Relaxed structures from a DFT study of cyclo[C(CH)CCCCHCH] adsorbed on Ru(10-15)

They can include metastable forms and reference structures, such as a clean host or a free molecule. Learned potentials proposed many of the starting structures, and made any amorphous part.

A slab (C7H3Ru80), relaxed in rev-vdW-DF2 with the first 40 atoms held:
90
Lattice="12.5651 0 0 -1.1695 10.7792 0 0 0 22.5" pbc="T T F"
Ru 6.883 0.747 6
Ru 6.591 3.442 6
Ru 6.299 6.136 6
Ru 6.006 8.831 6
Ru 0.308 0.034 6.134
Ru 0.016 2.728 6.134
Ru -0.276 5.423 6.134
Ru -0.569 8.118 6.134
Ru 4.544 1.856 6.804
Ru 4.252 4.551 6.804
Ru 3.96 7.246 6.804
Ru 3.667 9.941 6.804
Ru 10.535 1.143 6.937
Ru 10.242 3.838 6.937
Ru 9.95 6.533 6.937
Ru 9.657 9.227 6.937
Ru 2.498 0.271 7.607
Ru 2.205 2.966 7.607
Ru 1.913 5.661 7.607
Ru 1.621 8.355 7.607
Ru 8.196 2.252 7.741
Ru 7.903 4.947 7.741
Ru 7.611 7.642 7.741
Ru 7.318 10.337 7.741
Ru 0.159 1.381 8.411
Ru -0.134 4.075 8.411
Ru -0.426 6.77 8.411
Ru -0.718 9.465 8.411
Ru 6.149 0.667 8.544
Ru 5.857 3.362 8.544
Ru 5.564 6.057 8.544
Ru 5.272 8.752 8.544
Ru 10.385 2.49 9.214
Ru 10.092 5.185 9.214
Ru 9.8 7.88 9.214
Ru 9.508 10.574 9.214
Ru 3.81 1.777 9.348
Ru 3.518 4.471 9.348
Ru 3.225 7.166 9.348
Ru 2.933 9.861 9.348
Ru 8.339 0.91 10.01
Ru 8.06 3.609 10.029
Ru 7.758 6.274 10.03
Ru 7.443 8.985 10.001
Ru 1.764 0.19 10.124
Ru 1.478 2.889 10.115
Ru 1.179 5.584 10.125
Ru 0.884 8.276 10.122
Ru 6.001 2.02 10.806
Ru 5.694 4.703 10.784
Ru 5.424 7.409 10.813
Ru 5.115 10.112 10.792
Ru 11.408 6.694 10.936
Ru 11.095 9.376 10.94
Ru 11.971 1.285 10.952
Ru 11.679 3.979 10.954
Ru 3.919 0.426 11.643
Ru 3.631 3.135 11.65
Ru 3.342 5.82 11.646
Ru 3.047 8.527 11.638
Ru 9.629 2.381 11.726
Ru 9.048 7.777 11.701
Ru 8.74 10.511 11.703
Ru 9.311 5.043 11.844
Ru 1.611 1.567 12.322
Ru 1.298 4.212 12.343
Ru 1.03 6.949 12.345
Ru 0.689 9.604 12.342
Ru 7.537 0.86 12.475
Ru 7.238 3.51 12.485
Ru 6.978 6.268 12.581
Ru 6.659 8.953 12.566
Ru 11.921 2.622 13.091
Ru 11.624 5.327 13.071
Ru 10.941 10.734 13.13
Ru 5.295 1.949 13.236
Ru 5.024 4.661 13.233
Ru 4.686 7.35 13.237
Ru 11.283 8.047 13.212
Ru 4.428 10.037 13.233
C 8.511 8.749 13.566
C 8.442 7.305 13.685
C 9.76 5.198 13.932
C 9.701 9.417 14.102
C 9.555 6.604 14.32
H 9.529 4.397 14.647
C 10.424 7.328 15.211
C 10.451 8.756 15.158
H 11.069 6.785 15.907
H 11.078 9.313 15.856

A slab (C7H3Ru80), relaxed in rev-vdW-DF2 with the first 40 atoms held:
90
Lattice="12.5651 0 0 -1.1695 10.7792 0 0 0 22.5" pbc="T T F"
Ru 6.883 0.747 6
Ru 6.591 3.442 6
Ru 6.299 6.136 6
Ru 6.006 8.831 6
Ru 0.308 0.034 6.134
Ru 0.016 2.728 6.134
Ru -0.276 5.423 6.134
Ru -0.569 8.118 6.134
Ru 4.544 1.856 6.804
Ru 4.252 4.551 6.804
Ru 3.96 7.246 6.804
Ru 3.667 9.941 6.804
Ru 10.535 1.143 6.937
Ru 10.242 3.838 6.937
Ru 9.95 6.533 6.937
Ru 9.657 9.227 6.937
Ru 2.498 0.271 7.607
Ru 2.205 2.966 7.607
Ru 1.913 5.661 7.607
Ru 1.621 8.355 7.607
Ru 8.196 2.252 7.741
Ru 7.903 4.947 7.741
Ru 7.611 7.642 7.741
Ru 7.318 10.337 7.741
Ru 0.159 1.381 8.411
Ru -0.134 4.075 8.411
Ru -0.426 6.77 8.411
Ru -0.718 9.465 8.411
Ru 6.149 0.667 8.544
Ru 5.857 3.362 8.544
Ru 5.564 6.057 8.544
Ru 5.272 8.752 8.544
Ru 10.385 2.49 9.214
Ru 10.092 5.185 9.214
Ru 9.8 7.88 9.214
Ru 9.508 10.574 9.214
Ru 3.81 1.777 9.348
Ru 3.518 4.471 9.348
Ru 3.225 7.166 9.348
Ru 2.933 9.861 9.348
Ru 8.338 0.893 10.008
Ru 8.033 3.617 10.017
Ru 7.762 6.289 10.014
Ru 7.464 8.992 10.011
Ru 1.764 0.185 10.119
Ru 1.467 2.883 10.121
Ru 1.187 5.579 10.115
Ru 0.893 8.276 10.118
Ru 6.002 2.03 10.804
Ru 5.687 4.703 10.784
Ru 5.424 7.401 10.802
Ru 5.109 10.075 10.794
Ru 11.68 4.006 10.935
Ru 11.386 6.701 10.934
Ru 11.978 1.302 10.954
Ru 11.097 9.398 10.955
Ru 3.918 0.433 11.642
Ru 3.611 3.144 11.614
Ru 3.047 8.506 11.646
Ru 9.627 2.421 11.672
Ru 9.341 5.128 11.738
Ru 3.355 5.814 11.664
Ru 9.041 7.802 11.741
Ru 8.754 10.472 11.705
Ru 1.592 1.523 12.333
Ru 1.278 4.234 12.34
Ru 0.986 6.921 12.33
Ru 0.721 9.607 12.336
Ru 7.531 0.759 12.523
Ru 6.971 6.176 12.471
Ru 6.691 8.867 12.464
Ru 7.344 3.497 12.585
Ru 12.152 0.033 13.145
Ru 11.926 2.687 13.135
Ru 11.594 5.389 13.086
Ru 11.311 8.044 13.088
Ru 5.05 4.602 13.229
Ru 4.741 7.311 13.232
Ru 4.404 9.989 13.245
Ru 5.294 1.914 13.26
C 9.973 2.102 13.691
C 8.559 2.31 13.872
C 10.759 1.094 14.302
C 6.54 1.021 14.594
C 7.951 1.303 14.738
H 6.151 0.301 15.355
C 10.176 0.493 15.475
C 8.812 0.557 15.634
H 9.608 10.662 16.154
H 7.16 10.757 16.427

A slab (C7H3Ru80), relaxed in rev-vdW-DF2 with the first 40 atoms held:
90
Lattice="12.5651 0 0 -1.1695 10.7792 0 0 0 22.5" pbc="T T F"
Ru 6.883 0.747 6
Ru 6.591 3.442 6
Ru 6.299 6.136 6
Ru 6.006 8.831 6
Ru 0.308 0.034 6.134
Ru 0.016 2.728 6.134
Ru -0.276 5.423 6.134
Ru -0.569 8.118 6.134
Ru 4.544 1.856 6.804
Ru 4.252 4.551 6.804
Ru 3.96 7.246 6.804
Ru 3.667 9.941 6.804
Ru 10.535 1.143 6.937
Ru 10.242 3.838 6.937
Ru 9.95 6.533 6.937
Ru 9.657 9.227 6.937
Ru 2.498 0.271 7.607
Ru 2.205 2.966 7.607
Ru 1.913 5.661 7.607
Ru 1.621 8.355 7.607
Ru 8.196 2.252 7.741
Ru 7.903 4.947 7.741
Ru 7.611 7.642 7.741
Ru 7.318 10.337 7.741
Ru 0.159 1.381 8.411
Ru -0.134 4.075 8.411
Ru -0.426 6.77 8.411
Ru -0.718 9.465 8.411
Ru 6.149 0.667 8.544
Ru 5.857 3.362 8.544
Ru 5.564 6.057 8.544
Ru 5.272 8.752 8.544
Ru 10.385 2.49 9.214
Ru 10.092 5.185 9.214
Ru 9.8 7.88 9.214
Ru 9.508 10.574 9.214
Ru 3.81 1.777 9.348
Ru 3.518 4.471 9.348
Ru 3.225 7.166 9.348
Ru 2.933 9.861 9.348
Ru 8.348 0.907 10.006
Ru 8.045 3.594 9.985
Ru 7.748 6.295 10.016
Ru 7.479 8.99 9.993
Ru 1.767 0.192 10.125
Ru 1.472 2.884 10.125
Ru 1.176 5.579 10.133
Ru 0.886 8.281 10.101
Ru 6.004 2.016 10.793
Ru 5.702 4.701 10.781
Ru 5.401 7.408 10.821
Ru 5.134 10.092 10.793
Ru 11.97 1.299 10.934
Ru 11.666 3.992 10.926
Ru 11.365 6.703 10.907
Ru 11.091 9.384 10.927
Ru 3.923 0.414 11.644
Ru 3.357 5.801 11.642
Ru 3.037 8.512 11.641
Ru 9.63 2.405 11.736
Ru 3.637 3.117 11.661
Ru 9.287 5.094 11.739
Ru 9.028 7.792 11.741
Ru 8.75 10.492 11.747
Ru 1.587 1.499 12.333
Ru 0.69 9.596 12.328
Ru 1.265 4.181 12.416
Ru 0.919 6.938 12.385
Ru 6.743 8.954 12.449
Ru 7.547 0.817 12.469
Ru 7.281 3.496 12.473
Ru 6.983 6.224 12.471
Ru 11.823 2.565 13.119
Ru 11.409 5.36 13.098
Ru 11.256 8.046 13.078
Ru 11.009 10.73 13.077
Ru 5.329 1.919 13.222
Ru 4.452 9.993 13.216
Ru 5.106 4.533 13.316
Ru 4.715 7.376 13.286
C 1.891 5.85 13.823
C 3.307 6.052 13.908
C 0.052 4.295 14.329
C 1.356 4.802 14.683
C 4.1 5.302 14.803
H -0.308 3.454 15.006
C 2.159 4.281 15.76
C 3.501 4.568 15.871
H 1.685 3.595 16.467
H 4.103 4.143 16.675
